Relaxed structures: P4/mbm Nb3Si2(110) on Cmc21 BaZnF4(010)

3 cells of Nb3Si2(110) on 4 of BaZnF4(010), with [001] along [20-1]; the film is strained by +0.8% and −3.4% in the plane and +1.1% along its normal. The learned potential PET-MAD placed the film on the substrate, for up to three pairs of terminations. DFT then relaxed up to 6 Å on each side of the interface, with the rest of the substrate held and the rest of the film rigid, and the same atoms of each slab alone.

The strained slab of P4/mbm Nb3Si2(110) alone (54 Nb and 36 Si atoms), relaxed in r2SCAN+rVV10:
90
Lattice="8.4256 5.7647 0 -8.4256 5.7647 0 0 0 28" pbc="T T F"
Si 1.131 1.25 6.882
Si -1.678 3.172 6.882
Si -4.486 5.093 6.882
Nb 0.85 3.794 7.123
Nb -1.959 5.715 7.123
Nb -4.767 7.637 7.123
Si 3.319 4.342 7.868
Si 0.511 6.263 7.868
Si -2.298 8.185 7.868
Nb -0.909 1.346 8.582
Nb -3.717 3.268 8.581
Nb -6.526 5.19 8.582
Nb 4.726 6.178 9.141
Nb 1.918 8.099 9.141
Nb -0.891 10.021 9.141
Nb 1.92 2.35 9.242
Nb -0.889 4.271 9.242
Nb -3.697 6.193 9.242
Nb 4.767 3.39 9.942
Nb 1.959 5.312 9.942
Nb -0.85 7.234 9.942
Si 0.507 0.418 10.418
Si -2.302 2.34 10.418
Si -5.11 4.261 10.418
Nb 0.087 2.747 11.619
Si 2.632 3.355 11.589
Nb -2.722 4.669 11.619
Si -0.177 5.277 11.589
Si 4.066 5.282 11.587
Nb 6.601 5.865 11.635
Nb -5.53 6.591 11.619
Si -2.985 7.198 11.589
Si 1.257 7.203 11.587
Nb 3.792 7.786 11.635
Si -1.551 9.125 11.587
Nb 0.983 9.708 11.635
Si 0.538 0.467 12.815
Si -2.27 2.388 12.815
Si -5.079 4.31 12.815
Nb 4.749 3.348 13.258
Nb 1.941 5.27 13.258
Nb -0.868 7.191 13.258
Nb 1.942 2.388 14.002
Nb -0.867 4.309 14.002
Nb -3.675 6.231 14.002
Nb 4.75 6.23 13.999
Nb 1.942 8.152 13.999
Nb -0.867 10.073 13.999
Nb -0.867 1.425 14.744
Nb -3.676 3.347 14.744
Nb -6.484 5.269 14.744
Si 3.347 4.309 15.188
Si 0.538 6.231 15.188
Si -2.27 8.152 15.188
Nb 5.714 4.687 16.343
Nb 2.906 6.609 16.343
Nb 0.097 8.53 16.343
Si 1.247 1.414 16.394
Si -1.562 3.335 16.394
Nb 0.986 3.947 16.355
Si -4.37 5.257 16.394
Nb -1.823 5.869 16.355
Si 5.437 7.186 16.412
Nb -4.631 7.79 16.355
Si 2.629 9.108 16.412
Si -0.18 11.03 16.412
Si 3.363 4.348 17.564
Si 0.554 6.269 17.564
Si -2.254 8.191 17.564
Nb -0.876 1.395 18.038
Nb -3.684 3.317 18.038
Nb -6.493 5.239 18.038
Nb 1.96 2.402 18.738
Nb -0.849 4.324 18.738
Nb -3.657 6.245 18.738
Nb 4.742 6.269 18.813
Nb 1.933 8.191 18.813
Nb -0.875 10.113 18.813
Nb 4.758 3.392 19.409
Nb 1.949 5.313 19.409
Nb -0.859 7.235 19.409
Si 0.568 0.412 20.102
Si -2.24 2.334 20.102
Si -5.049 4.255 20.102
Nb 0.242 2.905 20.853
Nb -2.566 4.827 20.853
Nb -5.375 6.748 20.853
Si 2.757 3.524 21.092
Si -0.052 5.445 21.092
Si -2.861 7.367 21.092
